Relaxed point defects in MgGeO3 (Pbca)

Each is one defect in a periodic cell, named by the atoms that it adds and removes. Nearby atoms may have rearranged, and its site needn't be the most stable one. Unless it was free, the lattice is the bulk crystal's, which may come from another functional.

One interstitial Mg atom (Ge32Mg33O96, charge +2), loosely relaxed in r2SCAN:
161
Lattice="-5.3437 0 8.9467 5.3437 0 8.9467 0 18.8519 0" pbc="T T T"
Mg 0.804 2.316 1.401
O 0.111 12.768 1.425
Ge 0.215 14.518 1.372
O 0.71 17.793 1.545
O 0.79 5.75 1.906
O -0.845 15.215 2.623
O 1.702 1.21 2.994
O -0.679 8.333 2.96
O 0.979 10.658 3.041
Ge 1.642 18.297 3.025
O -0.09 3.289 3.056
Ge 1.048 8.916 3.121
Mg -0.793 11.764 3.063
Ge -0.207 5.003 3.24
O 2.461 3.552 4.261
O 0.179 12.938 4.333
Mg -1.797 7.176 4.445
O 1.771 8.083 4.44
Mg -0.851 16.527 4.375
O 0.886 17.534 4.37
O -0.903 1.299 4.578
Mg 0.87 2.207 4.573
O -1.761 10.712 4.556
Mg 1.843 11.767 4.573
O -2.503 15.309 4.62
O -0.236 5.873 4.716
Ge -2.822 4.316 5.832
Ge 2.435 4.309 5.813
Ge -1.652 0.496 5.907
O -2.768 6.061 5.936
O 2.559 6.052 5.941
Mg 0.816 7.109 5.943
Ge -0.981 9.977 5.907
Ge 0.226 13.746 5.862
O 0.093 15.485 5.902
Mg -3.491 16.507 5.881
Mg 1.851 16.52 5.877
O -1.708 17.599 5.925
O -3.38 1.049 6.034
O 1.959 1.056 6.037
O -0.932 8.21 5.966
O 0.761 10.462 6.044
O 0.845 3.614 6.307
O -3.515 13.017 6.326
O 1.826 13.028 6.329
O 3.526 3.571 7.023
O -1.807 3.656 7.135
O -0.838 13.045 7.109
O -0.716 1.062 7.367
O -3.572 8.269 7.408
O 3.427 10.43 7.41
O -1.909 10.521 7.373
Ge -4.322 0.522 7.505
Ge 1.013 0.504 7.498
Mg -1.796 7.114 7.542
Mg 3.455 7.145 7.451
O 1.733 8.19 7.549
Ge -3.644 10.043 7.454
Ge 1.673 9.963 7.535
O -2.587 15.478 7.511
O 2.765 15.474 7.51
Mg -0.824 16.513 7.528
O -4.38 17.624 7.491
O 0.96 17.607 7.475
Ge -0.18 4.307 7.589
O -0.041 6.055 7.577
Ge -2.448 13.738 7.563
Ge 2.904 13.734 7.563
O 1.76 1.304 8.83
O -3.612 1.406 8.807
Mg -1.816 2.289 8.846
Mg 3.493 2.261 8.836
Mg 4.52 11.732 8.849
O -5.184 15.309 8.782
O 0.162 15.327 8.792
O -2.872 6.019 8.861
O -4.442 10.662 8.855
O 0.907 10.726 8.87
Mg -0.825 11.76 8.863
O 2.587 5.826 8.955
Mg -4.21 7.495 9.05
Mg -3.533 16.529 9.027
Mg 1.816 16.534 9.021
O -1.799 17.544 9.021
O 3.556 17.542 9.018
O -0.129 3.533 9.135
O 5.07 3.728 9.115
Mg 0.884 7.143 9.093
O -0.877 8.098 9.088
O -2.504 12.92 9.087
O 2.872 12.922 9.093
O 4.498 7.848 9.212
Mg 4.539 5.771 9.56
O -2.781 3.394 10.348
Ge -2.902 5.132 10.347
Ge 0.215 14.539 10.329
O -0.998 1.212 10.393
O 4.378 1.229 10.369
Mg 0.788 2.21 10.36
O 2.53 3.259 10.413
Ge -1.587 8.928 10.424
Ge 3.727 8.86 10.441
O 3.688 10.601 10.378
O -1.672 10.671 10.416
Mg -3.47 11.75 10.366
Mg 1.874 11.758 10.355
O 0.112 12.792 10.38
Ge -1.038 18.295 10.37
Ge 4.318 18.31 10.356
Ge 2.249 4.96 10.467
O 0.703 17.79 10.499
O 2.001 8.322 10.554
O -3.323 8.387 10.614
O -3.523 15.223 10.775
O 1.826 15.231 10.783
O 0.776 5.823 10.918
O 3.609 5.698 11.434
O -1.879 5.815 11.639
O -0.853 15.233 11.575
O -1.964 17.782 11.848
O 3.389 17.791 11.835
O -0.675 8.358 11.888
O 1.692 1.189 11.972
Mg 3.487 2.228 12.011
Mg -1.87 2.28 11.996
O -0.1 3.344 12.003
Ge 1.055 8.901 12.014
O 1 10.648 11.958
Mg -0.797 11.777 12.007
O -2.568 12.79 11.987
O 2.789 12.775 11.968
Ge -2.461 14.537 12.031
Ge 2.89 14.525 12.027
Ge 1.644 18.275 11.979
Ge -0.316 5.065 12.14
O 2.544 3.564 13.219
O 1.785 8.065 13.331
O 0.2 12.951 13.257
Mg -0.857 16.528 13.332
O 0.889 17.511 13.323
Mg -1.818 7.154 13.355
O -0.91 1.337 13.523
Mg 0.873 2.245 13.502
O -1.774 10.731 13.508
Mg 1.849 11.756 13.49
O -2.51 15.322 13.57
O -0.237 5.847 13.682
Ge -1.648 0.518 14.85
Mg 0.831 7.116 14.844
Ge -1.005 9.977 14.848
Ge 0.228 13.735 14.8
O -0.944 8.206 14.901
O 0.73 10.507 14.946
O 0.091 15.475 14.857
O -1.701 17.618 14.876
O 0.914 3.574 15.221
O -0.846 13.01 16.028
O -0.708 1.087 16.313
Ge -0.212 4.249 16.371
Mg -0.821 16.515 16.475
O -0.147 6.016 16.556

One interstitial Ge atom (Ge33Mg32O96, charge +2), loosely relaxed in r2SCAN:
161
Lattice="-5.3437 0 8.9467 5.3437 0 8.9467 0 18.8519 0" pbc="T T T"
Mg 0.812 2.331 1.389
O 0.131 12.795 1.414
Ge 0.231 14.545 1.366
O 0.726 17.798 1.538
O 0.853 5.677 1.989
O -0.824 15.244 2.62
O -0.661 8.345 2.833
O 1.721 1.215 2.98
O 0.991 10.682 3.021
Mg -0.784 11.798 3.048
Ge 1.661 18.305 3.015
O -0.098 3.254 3.056
Ge 1.052 8.941 3.072
Ge -0.216 4.964 3.25
O 2.456 3.554 4.23
O 0.195 12.961 4.32
Mg -1.794 7.176 4.398
O 1.757 8.08 4.385
Mg -0.835 16.554 4.376
O 0.903 17.55 4.364
O -1.755 10.737 4.535
O -0.895 1.292 4.572
Mg 0.878 2.197 4.556
Mg 1.856 11.786 4.564
O -2.484 15.332 4.624
O -0.271 5.858 4.716
Ge -2.825 4.334 5.84
Ge 2.436 4.305 5.785
Ge 0.243 13.771 5.848
Ge -1.646 0.509 5.909
O 2.554 6.051 5.873
Mg 0.815 7.11 5.889
O -0.922 8.228 5.913
Ge -0.968 9.997 5.876
O 0.108 15.508 5.896
Mg -3.478 16.53 5.879
Mg 1.866 16.543 5.872
O -1.697 17.613 5.928
O -3.371 1.067 6.03
O 1.969 1.07 6.027
O -2.764 6.082 5.954
O 0.763 10.497 6.024
O 0.842 3.618 6.279
O -3.51 13.029 6.332
O 1.84 13.053 6.319
O 3.515 3.559 6.999
O -1.806 3.681 7.147
O -0.824 13.071 7.095
O -0.705 1.081 7.364
Mg 3.402 7.161 7.37
O -1.885 10.538 7.357
O 3.416 10.475 7.379
Ge -4.314 0.541 7.501
Ge 1.025 0.524 7.491
Mg -1.695 7.13 7.5
O 1.676 8.207 7.473
O -3.481 8.285 7.456
Ge 1.672 9.976 7.512
Ge -3.62 10.098 7.461
O -2.574 15.499 7.505
O 2.778 15.501 7.497
Mg -0.809 16.532 7.523
O -4.367 17.642 7.485
O 0.971 17.627 7.466
Ge -0.163 4.31 7.577
O 0.003 6.057 7.562
Ge -2.434 13.762 7.555
Ge 2.912 13.762 7.555
O 1.777 1.313 8.824
O -3.596 1.414 8.805
Mg -1.795 2.29 8.835
Mg 3.511 2.273 8.837
Mg -0.786 11.809 8.847
Mg 4.521 11.765 8.847
O -5.168 15.33 8.774
O 0.18 15.349 8.785
O 2.617 5.812 8.908
O -2.754 6.048 8.889
O -4.43 10.676 8.865
O 0.929 10.751 8.858
O 4.13 8.015 9.019
Mg -3.519 16.551 9.02
Mg 1.831 16.559 9.01
O -1.783 17.557 9.016
O 3.571 17.553 9.012
O -0.107 3.534 9.121
O 5.083 3.757 9.107
Mg 0.938 7.156 9.088
Ge -4.099 7.488 9.076
O -0.817 8.13 9.072
O -2.487 12.935 9.073
O 2.879 12.968 9.091
Mg 4.593 6.008 9.543
O -2.75 3.382 10.329
Ge 0.237 14.575 10.329
O -0.978 1.22 10.387
O 4.394 1.233 10.36
Mg 0.806 2.22 10.355
O 2.553 3.25 10.414
Ge 2.315 4.955 10.419
Ge -2.871 5.11 10.385
Ge 3.65 8.945 10.385
Ge -1.463 8.997 10.418
O -1.612 10.731 10.398
O 3.672 10.686 10.394
Mg -3.445 11.78 10.366
Mg 1.885 11.8 10.354
O 0.134 12.83 10.377
Ge -1.02 18.305 10.365
Ge 4.335 18.316 10.351
O 0.72 17.802 10.493
O -3.182 8.447 10.632
O 1.945 8.375 10.605
O -3.503 15.245 10.765
O 1.845 15.272 10.783
O 0.839 5.816 10.886
O 3.648 5.72 11.4
O -1.812 5.83 11.609
O -0.836 15.259 11.573
O -1.945 17.792 11.842
O 3.404 17.804 11.83
O -0.642 8.396 11.912
O 1.702 1.199 11.972
Mg 3.491 2.223 12.01
Mg -1.851 2.283 11.987
O -0.081 3.349 11.994
O 1.008 10.698 11.983
Mg -0.777 11.82 12.008
O -2.553 12.815 11.982
O 2.8 12.816 11.969
Ge -2.445 14.562 12.026
Ge 2.908 14.562 12.025
Ge 1.659 18.286 11.974
Ge -0.251 5.076 12.11
Ge 1.072 8.953 12.082
O 2.565 3.585 13.224
Mg -1.809 7.163 13.303
O 0.212 12.99 13.259
Mg -0.842 16.55 13.33
O 0.905 17.524 13.319
O 1.812 8.113 13.391
O -0.897 1.352 13.52
Mg 0.884 2.264 13.501
O -1.754 10.759 13.495
Mg 1.867 11.804 13.487
O -0.202 5.874 13.641
O -2.494 15.342 13.567
Ge -1.638 0.538 14.847
Mg 0.819 7.102 14.833
Ge -1.005 9.993 14.84
Ge 0.237 13.762 14.805
O -0.94 8.224 14.857
O 0.105 15.5 14.859
O -1.687 17.639 14.871
O 0.745 10.501 14.954
O 0.91 3.592 15.217
O -0.835 13.033 16.03
O -0.698 1.102 16.312
Ge -0.236 4.262 16.365
O -0.199 6.028 16.453
Mg -0.807 16.538 16.469

One interstitial Ge atom (Ge33Mg32O96, charge +3, atomic moments summing to 0.9 μB), loosely relaxed in r2SCAN:
161
Lattice="-5.3437 0 8.9467 5.3437 0 8.9467 0 18.8519 0" pbc="T T T"
Mg 0.821 2.309 1.388
O 0.122 12.803 1.421
Ge 0.227 14.555 1.368
O 0.727 17.804 1.535
O 0.815 5.719 1.985
O -0.83 15.244 2.625
O -0.669 8.348 2.899
O 1.726 1.22 2.976
O -0.08 3.27 3.044
O 0.994 10.683 3.022
Ge 1.662 18.305 3.013
Ge 1.04 8.949 3.095
Mg -0.783 11.814 3.053
Ge -0.235 4.969 3.276
O 2.472 3.579 4.215
O 0.197 12.955 4.326
Mg -1.797 7.184 4.411
O 1.776 8.071 4.37
Mg -0.837 16.552 4.373
O 0.901 17.556 4.364
O -1.753 10.731 4.537
O -0.891 1.308 4.567
Mg 0.888 2.194 4.555
Mg 1.863 11.8 4.572
O -2.488 15.32 4.627
O -0.267 5.872 4.733
Ge -2.802 4.343 5.827
Ge 2.447 4.316 5.776
Ge -1.64 0.511 5.899
O 2.565 6.062 5.898
Mg 0.829 7.118 5.908
O -0.929 8.229 5.934
Ge -0.968 10.001 5.883
Ge 0.238 13.772 5.851
O 0.105 15.507 5.896
Mg -3.479 16.531 5.874
Mg 1.864 16.545 5.87
O -1.697 17.615 5.921
O -3.364 1.075 6.025
O 1.977 1.078 6.026
O -2.771 6.096 5.964
O 0.772 10.472 6.029
O 0.853 3.629 6.269
O -3.519 13.009 6.341
O 1.832 13.043 6.327
O 3.53 3.593 7.002
O -0.834 13.057 7.086
O -1.803 3.712 7.155
O -0.699 1.093 7.351
Mg 3.439 7.144 7.403
O 3.434 10.448 7.402
O -1.894 10.512 7.37
Ge -4.307 0.541 7.494
Ge 1.028 0.524 7.485
Mg -1.713 7.122 7.491
O 1.732 8.206 7.518
O -3.565 8.295 7.518
Ge 1.679 9.981 7.527
Ge -3.637 10.145 7.469
O -2.576 15.497 7.502
O 2.776 15.502 7.497
Mg -0.812 16.533 7.521
O -4.368 17.644 7.479
O 0.969 17.629 7.464
Ge -0.146 4.308 7.576
O -0.005 6.061 7.571
Ge -2.438 13.762 7.551
Ge 2.907 13.765 7.554
O 1.778 1.321 8.816
O -3.592 1.427 8.793
Mg -1.787 2.286 8.824
Mg 3.514 2.26 8.825
Mg -0.794 11.815 8.85
Mg 4.518 11.792 8.848
O -5.171 15.33 8.772
O 0.174 15.342 8.781
O 2.639 5.861 8.948
O -2.863 6.108 8.915
O -4.451 10.687 8.877
O 0.913 10.737 8.867
Mg -3.52 16.553 9.017
Mg 1.828 16.559 9.009
O -1.785 17.564 9.009
O 3.568 17.559 9.007
O -0.095 3.548 9.124
O 5.099 3.767 9.099
Mg 0.92 7.151 9.083
Ge -4.158 7.5 9.058
O 4.437 7.956 9.121
O -0.851 8.108 9.055
O -2.495 12.923 9.064
O 2.869 12.957 9.085
Mg 4.589 5.818 9.561
Mg 0.813 2.214 10.347
O -2.756 3.404 10.313
Mg 1.879 11.803 10.35
Ge 0.23 14.571 10.326
Ge 4.334 18.317 10.347
O -0.978 1.226 10.381
O 4.397 1.238 10.354
O 2.56 3.269 10.399
Ge 2.286 4.968 10.444
Ge -2.908 5.119 10.411
Ge 3.708 8.932 10.421
Ge -1.509 8.978 10.387
O -1.653 10.707 10.397
O 3.689 10.665 10.38
Mg -3.455 11.804 10.373
O 0.122 12.822 10.377
Ge -1.021 18.308 10.36
O -3.294 8.438 10.544
O 0.72 17.807 10.489
O 2.006 8.353 10.561
O -3.503 15.243 10.764
O 1.841 15.262 10.778
O 0.814 5.837 10.891
O 3.632 5.719 11.424
O -1.828 5.85 11.602
O -0.835 15.254 11.577
O -1.944 17.796 11.839
O 3.405 17.809 11.828
O -0.654 8.381 11.864
O 1.709 1.205 11.963
Mg 3.501 2.22 11.998
Mg -1.842 2.272 11.985
O -0.075 3.355 11.987
Ge 1.072 8.936 12.026
O 1.01 10.678 11.957
Mg -0.782 11.814 12.005
O -2.553 12.813 11.983
O 2.797 12.808 11.962
Ge -2.447 14.563 12.028
Ge 2.901 14.559 12.024
Ge 1.659 18.289 11.971
Ge -0.274 5.074 12.109
O 2.589 3.611 13.206
Mg -1.803 7.162 13.321
O 1.795 8.094 13.346
O 0.21 12.966 13.262
Mg -0.842 16.549 13.327
O 0.903 17.531 13.317
O -0.892 1.361 13.519
Mg 0.894 2.255 13.495
O -1.761 10.741 13.497
Mg 1.866 11.799 13.477
O -0.223 5.863 13.647
O -2.497 15.338 13.571
Ge -1.632 0.536 14.842
Mg 0.815 7.102 14.8
Ge -1.005 9.988 14.843
Ge 0.235 13.757 14.801
O -0.933 8.216 14.877
O 0.75 10.483 14.942
O 0.105 15.494 14.854
O -1.685 17.639 14.868
O 0.929 3.604 15.193
O -0.844 13.027 16.023
O -0.689 1.115 16.301
Ge -0.205 4.253 16.349
O -0.14 6.036 16.505
Mg -0.809 16.538 16.467

O in place of one Mg atom (Ge32Mg31O97, charge -2), loosely relaxed in r2SCAN:
160
Lattice="-5.3437 0 8.9467 5.3437 0 8.9467 0 18.8519 0" pbc="T T T"
O 0.077 12.769 1.439
Ge 0.206 14.516 1.386
Mg 0.808 2.327 1.469
O 0.685 17.741 1.602
O 0.819 5.874 1.857
O -0.846 15.19 2.651
O -0.25 3.407 2.803
O -0.732 8.383 2.924
O 0.955 10.642 3.033
Mg -1.81 2.282 3.058
Ge -0.215 5.086 3.11
Ge 1.01 8.878 3.052
Mg -0.832 11.735 3.068
Ge 1.629 18.365 3.063
O 1.835 4.229 4.069
O -1.023 1.033 4.349
O 0.158 12.929 4.335
Mg -1.85 7.087 4.386
O 1.761 8.096 4.391
Mg -0.869 16.583 4.389
O 0.914 17.48 4.365
O -1.792 10.752 4.586
Mg 1.797 11.718 4.578
O -2.502 15.299 4.648
O -0.226 5.901 4.652
Ge -1.645 0.507 5.831
Ge -2.87 4.301 5.846
Ge 2.355 4.327 5.849
O -2.787 6.054 5.912
Mg 0.79 7.076 5.907
O -0.995 8.189 5.943
Ge -1.05 9.941 5.915
Ge 0.199 13.745 5.862
O 0.088 15.482 5.911
Mg -3.49 16.533 5.901
Mg 1.855 16.549 5.889
O -3.391 1.041 6.04
O 2.043 1.029 6.034
O 2.555 6.079 5.981
O -1.724 17.585 5.964
O 0.685 10.476 6.058
O -3.542 13.027 6.334
O 1.798 13.029 6.337
O 0.905 3.555 6.513
O -1.844 3.645 7.143
O 3.491 3.612 7.065
O -0.869 13.035 7.106
O -0.716 1.063 7.302
Ge 1.031 0.575 7.435
O -1.989 10.479 7.383
O 3.354 10.484 7.384
Ge -4.299 0.53 7.522
O -0.12 6.065 7.547
O -3.668 8.188 7.502
O 1.673 8.194 7.522
Ge -3.723 9.941 7.524
Ge 1.621 9.943 7.532
O -2.593 15.475 7.534
O 2.751 15.481 7.518
Mg -0.828 16.557 7.536
O -4.375 17.613 7.506
O 0.956 17.645 7.475
Ge -0.22 4.312 7.621
Mg -1.883 7.072 7.554
Mg 3.458 7.066 7.558
Ge -2.472 13.738 7.576
Ge 2.869 13.743 7.573
O 1.763 1.312 8.82
Mg 3.523 2.307 8.83
O -2.881 5.906 8.809
O -5.182 15.301 8.793
O 0.167 15.322 8.787
O -3.551 1.303 8.864
Mg -1.835 2.302 8.864
O 2.488 5.923 8.855
O -4.469 10.745 8.855
O 0.876 10.756 8.858
Mg -0.875 11.719 8.864
Mg 4.466 11.713 8.862
O 5.215 3.472 9.01
Mg -4.529 7.077 9.039
O 4.435 8.115 9.044
Mg 1.794 16.595 9.024
O 3.568 17.503 9.027
Mg 0.828 7.081 9.08
O -0.906 8.114 9.053
O -2.518 12.926 9.104
O 2.83 12.936 9.105
Mg -3.549 16.564 9.061
O -1.79 17.499 9.063
O -0.229 3.533 9.163
O 4.358 1.193 10.349
Mg 0.834 2.305 10.328
O 2.567 3.358 10.344
Ge 0.21 14.532 10.325
O -0.949 1.202 10.374
O -2.762 3.382 10.405
Ge -2.934 5.119 10.36
Ge 2.439 5.098 10.386
Ge -1.66 8.884 10.396
Ge 3.677 8.876 10.391
O -1.716 10.649 10.411
O 3.621 10.641 10.41
Mg -3.504 11.732 10.372
Mg 1.839 11.742 10.372
O 0.077 12.786 10.381
Ge -1.046 18.302 10.397
Ge 4.312 18.299 10.37
O -3.401 8.387 10.519
O 1.937 8.372 10.535
O 0.684 17.745 10.526
O 0.825 5.785 10.832
O -3.523 15.194 10.786
O 1.821 15.205 10.789
O -1.79 5.888 11.494
O 3.504 5.849 11.602
O -0.854 15.205 11.586
O -3.539 1.212 11.821
O 3.339 17.677 11.785
O 1.695 1.193 11.921
O 0.012 3.319 11.946
O -0.732 8.4 11.881
O -1.973 17.747 11.861
Mg -1.834 2.243 11.987
Ge 1.008 8.889 12.012
O 0.956 10.653 11.974
Mg -0.832 11.738 12.013
O -2.595 12.775 11.997
O 2.75 12.778 11.997
Ge 1.646 18.297 11.977
Ge -0.282 5.043 12.06
Ge -2.465 14.522 12.051
Ge 2.88 14.525 12.05
O -2.019 3.83 13.248
O 2.557 3.479 13.279
O 0.157 12.933 13.278
Mg -0.862 16.555 13.324
O 0.906 17.493 13.317
Mg -1.85 7.064 13.354
O 1.779 8.145 13.361
O -0.843 1.261 13.493
Mg 0.895 2.27 13.488
O -0.156 5.96 13.529
O -1.796 10.752 13.533
Mg 1.8 11.719 13.521
O -2.495 15.289 13.599
Ge -1.612 0.506 14.846
Mg 0.795 7.079 14.836
Ge 0.201 13.736 14.811
O -0.994 8.193 14.89
Ge -1.052 9.942 14.862
O 0.092 15.474 14.859
O -1.671 17.588 14.877
O 0.682 10.484 15.005
O 0.834 3.638 15.185
O -0.872 13.033 16.051
O -0.685 1.042 16.317
Ge -0.244 4.294 16.448
O -0.119 6.049 16.448
Mg -0.819 16.532 16.48

O in place of one Mg atom (Ge32Mg31O97, charge -4), loosely relaxed in r2SCAN:
160
Lattice="-5.3437 0 8.9467 5.3437 0 8.9467 0 18.8519 0" pbc="T T T"
Mg 0.763 2.349 1.333
Ge 0.211 14.506 1.349
O 0.145 12.754 1.423
O 0.622 17.708 1.576
O 1.129 5.827 2.031
O -0.82 15.207 2.591
O -1.461 5.789 2.662
O -0.21 3.309 2.791
O -0.611 8.404 2.959
Ge 1.585 18.365 3.018
Mg -1.761 2.166 3.078
Ge 1.131 8.887 3.082
O 1.04 10.655 3.056
Mg -0.761 11.768 3.074
Ge 0.199 4.904 3.268
O -1.15 0.432 4.085
O 2.124 4.013 4.068
O 0.233 12.966 4.329
O 0.946 17.448 4.331
Mg -1.698 6.92 4.376
O 1.883 8.105 4.422
Mg -0.998 17.059 4.397
O -1.711 10.771 4.597
Mg 1.861 11.738 4.603
O -2.481 15.461 4.606
O -0.013 5.795 4.765
O -1.961 2.613 5.06
Ge -1.772 0.787 5.686
Ge -2.769 4.153 5.675
Ge 2.297 4.353 5.776
Ge 0.235 13.813 5.846
O -2.632 5.961 5.912
O -0.893 8.168 5.928
Ge -0.971 9.917 5.905
O 0.064 15.535 5.941
Mg -3.508 16.644 5.892
Mg 1.816 16.566 5.881
O 1.924 1.014 6.011
O 2.618 6.082 6.003
Mg 0.902 7.098 5.968
O 0.765 10.453 6.076
O -1.822 17.771 6.079
O 1.815 13.041 6.348
O -3.496 13.065 6.321
O 0.928 3.593 6.601
O 3.595 3.577 6.748
O -0.835 13.053 7.07
O -0.79 1.19 7.215
O -1.914 3.829 7.299
Ge 0.91 0.619 7.424
O -1.911 10.46 7.376
O 3.437 10.486 7.391
Ge -4.39 0.526 7.459
O -3.56 8.157 7.52
Ge -3.643 9.905 7.531
O -2.612 15.495 7.522
O 2.727 15.476 7.507
Mg -0.889 16.646 7.514
O -4.455 17.606 7.518
O 0.898 17.683 7.482
O 0.015 6.104 7.6
Mg -1.764 7.043 7.551
Mg 3.592 7.024 7.591
O 1.801 8.189 7.571
Ge 1.705 9.933 7.559
Ge 2.907 13.745 7.57
Ge -2.421 13.768 7.57
Ge -0.245 4.361 7.663
O -5.201 15.274 8.747
O -3.598 1.338 8.755
O 1.66 1.358 8.804
Mg 3.438 2.304 8.807
Mg -1.871 2.371 8.833
O -4.387 10.74 8.847
O 0.114 15.348 8.792
O 5.082 3.462 8.929
O 2.683 5.897 8.933
O -2.666 6.027 8.946
O 0.962 10.789 8.859
Mg -0.809 11.721 8.852
Mg 4.538 11.703 8.852
O 3.534 17.526 8.906
Mg -3.589 16.578 9.036
Mg 1.753 16.633 9.021
Mg -4.401 6.98 9.13
O 4.592 8.108 9.082
O -0.736 8.156 9.07
O -2.454 12.921 9.084
O 2.912 12.933 9.102
O -1.856 17.517 9.066
O -0.248 3.632 9.233
Mg 0.981 7.013 9.153
O -1.012 1.247 10.327
O 4.313 1.169 10.282
O -2.811 3.402 10.341
Ge 0.209 14.545 10.321
Ge 4.257 18.279 10.285
Mg 0.75 2.376 10.372
O 2.574 3.331 10.368
Ge -2.606 5.141 10.446
Ge -1.532 8.881 10.411
Ge 3.811 8.877 10.415
O 3.714 10.648 10.421
O -1.629 10.653 10.416
Mg -3.429 11.726 10.372
Mg 1.917 11.767 10.392
O 0.131 12.79 10.379
Ge -1.111 18.363 10.372
Ge 2.702 5.078 10.497
O -3.281 8.409 10.548
O 2.066 8.4 10.545
O 0.609 17.783 10.494
O -3.505 15.169 10.735
O 1.827 15.195 10.754
O 1.089 5.836 10.924
O 3.163 17.547 11.546
O -1.458 5.82 11.597
O -0.852 15.196 11.599
O -3.631 1.204 11.722
O -2.014 17.76 11.834
O 1.635 1.238 11.919
O -0.612 8.428 11.913
Ge 1.587 18.335 11.934
O -0.295 3.318 11.999
Ge 1.141 8.881 12.036
O 1.062 10.655 11.999
Mg -0.763 11.736 12.017
O -2.538 12.771 11.994
O 2.82 12.843 12.027
Ge -2.475 14.524 12.036
Ge 2.918 14.612 12.049
Mg -2.105 2.451 12.058
Ge 0.205 4.999 12.268
O 1.855 4.235 12.911
Mg -1.739 6.995 13.349
O 0.218 12.934 13.274
Mg -0.903 16.581 13.287
O 0.848 17.512 13.264
O 1.908 8.072 13.352
O -1.053 1.347 13.475
Mg 0.739 2.285 13.457
Mg 1.879 11.752 13.535
O -1.722 10.765 13.555
O -2.522 15.278 13.589
O -0.149 5.902 13.729
Ge -1.724 0.522 14.834
O 1.711 0.91 14.842
Ge 0.243 13.765 14.792
O 0.087 15.498 14.821
O -1.72 17.597 14.837
Mg 0.954 7.011 14.885
O -0.89 8.18 14.916
Ge -0.973 9.922 14.866
O 0.767 10.468 15.01
O 0.95 3.493 15.209
O -0.836 13.044 16.02
O -0.793 1.023 16.307
Ge -0.194 4.248 16.335
Mg -0.848 16.531 16.431
O 0.018 5.997 16.495
